Relaxed structures: R-3m Pt3Te4(0001) on Fm-3m VN(100)

3 cells of Pt3Te4(0001) on 5 of VN(100), with [1-210] along [001]; the film is strained by +2.6% and −1.3% in the plane and −0.5% along its normal. The learned potential PET-MAD placed the film on the substrate, for up to three pairs of terminations. DFT then relaxed up to 6 Å on each side of the interface, with the rest of the substrate held and the rest of the film rigid, and the same atoms of each slab alone.

The interface (30 N, 9 Pt, 12 Te and 30 V atoms), relaxed in r2SCAN+rVV10:
81
Lattice="2.8987 2.8987 0 -8.6962 5.7975 0 0 0 35.84" pbc="T T F"
N -2.894 2.902 6.683
N 0.005 2.902 6.683
N -8.692 5.801 6.683
N -5.793 5.801 6.683
N -2.894 5.801 6.683
V -1.449 1.45 6.932
V 1.45 1.45 6.932
V -4.348 4.349 6.932
V -1.449 4.349 6.932
V -4.348 7.248 6.932
V -2.897 2.895 8.733
V 0.002 2.895 8.733
V -5.795 5.794 8.733
V -2.897 5.794 8.733
V -5.795 8.693 8.733
N -1.445 1.447 8.844
N -4.344 4.346 8.844
N -1.445 4.346 8.844
N -7.243 7.245 8.844
N -4.344 7.245 8.844
N 0 0 10.879
V -1.449 1.449 10.879
V 1.449 1.449 10.879
N -2.899 2.899 10.879
N 0 2.899 10.879
V -4.348 4.348 10.879
V -1.449 4.348 10.879
N -5.798 5.798 10.879
N -2.899 5.798 10.879
V -4.348 7.247 10.879
V -2.834 2.814 12.837
V 0.138 3.013 12.842
V 2.738 2.954 12.829
V -5.778 5.596 12.847
N -4.22 4.342 12.945
N -1.427 4.371 12.919
V -2.872 5.979 12.867
N -7.245 7.201 12.921
N -4.461 7.242 12.882
N -1.374 1.557 12.957
N -5.753 5.798 14.92
N -2.923 5.787 14.922
V -4.32 7.328 14.908
N -5.836 8.655 14.921
V 1.359 1.421 15.022
N -2.783 2.902 14.99
N 0.034 2.957 14.979
V -4.269 4.188 15.037
V -1.375 1.486 15.143
V -1.39 4.435 15.116
V -8.579 5.849 16.845
V -5.789 5.756 16.816
V -2.884 5.925 16.84
V 0.186 2.743 16.995
V -3.016 3.027 17.015
N -4.351 7.256 16.976
N -1.388 1.448 17.106
N -4.35 4.446 17.092
N -1.431 4.389 17.086
N -7.099 7.205 17.088
Te 0.596 2.381 19.832
Te -3.16 3.229 19.876
Te -4.079 7.092 19.948
Pt -0.005 0.085 20.944
Pt -0.986 3.955 21.115
Pt -4.782 4.886 21.11
Pt -6.459 6.544 22.449
Pt -1.617 1.693 22.511
Pt -2.591 5.591 22.59
Te 0.611 2.365 23.693
Te -3.243 3.348 23.73
Te -4.265 7.251 23.728
Te -0.054 0.139 26.378
Te -1.02 4.004 26.378
Te -4.885 4.971 26.378
Pt -1.684 1.766 27.752
Pt -2.65 5.63 27.752
Pt -6.515 6.597 27.752
Te 0.551 2.431 29.142
Te -3.314 3.397 29.142
Te -4.28 7.262 29.142

The strained slab of R-3m Pt3Te4(0001) alone (9 Pt and 12 Te atoms), relaxed in r2SCAN+rVV10:
21
Lattice="2.8987 2.8987 0 -8.6962 5.7975 0 0 0 22.4" pbc="T T F"
Te 0.612 2.343 6.591
Te -3.253 3.31 6.591
Te -4.22 7.175 6.591
Pt -0.062 0.119 7.776
Pt -1.028 3.983 7.776
Pt -4.893 4.95 7.776
Pt -1.699 1.752 9.229
Pt -2.665 5.617 9.229
Pt -6.53 6.583 9.229
Te 0.528 2.432 10.433
Te -3.337 3.398 10.433
Te -4.304 7.263 10.433
Te -0.122 0.196 13.096
Te -1.088 4.061 13.096
Te -4.953 5.027 13.096
Pt -1.753 1.822 14.471
Pt -2.719 5.687 14.471
Pt -6.584 6.653 14.471
Te 0.483 2.488 15.861
Te -3.382 3.454 15.861
Te -4.348 7.319 15.861

The interface (30 N, 9 Pt, 12 Te and 30 V atoms), relaxed in r2SCAN+rVV10:
81
Lattice="2.8987 2.8987 0 -8.6962 5.7975 0 0 0 35.84" pbc="T T F"
N -2.894 2.902 6.711
N 0.005 2.902 6.711
N -8.692 5.801 6.711
N -5.793 5.801 6.711
N -2.894 5.801 6.711
V -1.449 1.45 6.959
V 1.45 1.45 6.959
V -4.348 4.349 6.959
V -1.449 4.349 6.959
V -4.348 7.248 6.959
V -2.897 2.895 8.761
V 0.002 2.895 8.761
V -5.795 5.794 8.761
V -2.897 5.794 8.761
V -5.795 8.693 8.761
N -1.445 1.447 8.872
N -4.344 4.346 8.872
N -1.445 4.346 8.872
N -7.243 7.245 8.872
N -4.344 7.245 8.872
N 0 0 10.907
V -1.449 1.449 10.907
V 1.449 1.449 10.907
N -2.899 2.899 10.907
N 0 2.899 10.907
V -4.348 4.348 10.907
V -1.449 4.348 10.907
N -5.798 5.798 10.907
N -2.899 5.798 10.907
V -4.348 7.247 10.907
V -0.052 0.111 12.869
V -0.145 2.799 12.86
V -2.734 2.857 12.86
V -5.797 5.593 12.862
V -2.9 5.965 12.882
N -7.253 7.225 12.946
N -4.47 7.237 12.927
N -1.521 1.35 12.985
N -4.236 4.325 12.968
N -1.435 4.39 12.952
N -5.772 5.787 14.944
N -2.813 2.909 15.009
N -0.033 2.903 15.011
N 2.852 2.875 14.973
N -2.939 5.76 14.955
V -4.328 7.288 14.973
V 1.377 1.44 15.051
V -4.298 4.175 15.056
V -1.502 1.464 15.168
V -1.385 4.431 15.151
V -5.845 5.741 16.839
V -8.572 5.791 16.872
V -2.927 5.906 16.873
V 0.147 2.691 17.019
V -3.047 3.017 17.039
N -4.383 7.223 17.035
N -1.425 1.405 17.114
N -4.394 4.429 17.119
N -1.465 4.369 17.104
N -7.126 7.189 17.13
Te 0.546 2.358 19.914
Te -3.235 3.246 19.956
Te -4.163 7.096 19.991
Pt -0.069 0.08 21.241
Pt -1.024 3.934 21.327
Pt -4.871 4.893 21.356
Te -1.686 1.695 22.706
Te -2.639 5.555 22.743
Te -6.529 6.543 22.655
Te 0.586 2.351 25.273
Te -3.279 3.318 25.273
Te -4.246 7.183 25.273
Pt -0.088 0.124 26.488
Pt -1.054 3.99 26.488
Pt -4.919 4.956 26.488
Pt -1.723 1.758 27.949
Pt -2.689 5.623 27.949
Pt -6.554 6.589 27.949
Te 0.5 2.433 29.133
Te -3.365 3.4 29.133
Te -4.331 7.264 29.133

The strained slab of R-3m Pt3Te4(0001) alone (9 Pt and 12 Te atoms), relaxed in r2SCAN+rVV10:
21
Lattice="2.8987 2.8987 0 -8.6962 5.7975 0 0 0 22.4" pbc="T T F"
Te 0.573 2.395 6.604
Te -3.292 3.361 6.604
Te -4.258 7.226 6.604
Pt -0.09 0.159 7.982
Pt -1.057 4.024 7.982
Pt -4.922 4.99 7.982
Te -1.722 1.787 9.347
Te -2.688 5.652 9.347
Te -6.553 6.619 9.347
Te 0.538 2.457 11.998
Te -3.327 3.424 11.998
Te -4.293 7.288 11.998
Pt -0.136 0.23 13.212
Pt -1.102 4.095 13.212
Pt -4.967 5.062 13.212
Pt -1.771 1.864 14.674
Pt -2.737 5.729 14.674
Pt -6.602 6.695 14.674
Te 0.452 2.539 15.857
Te -3.413 3.505 15.857
Te -4.379 7.37 15.857
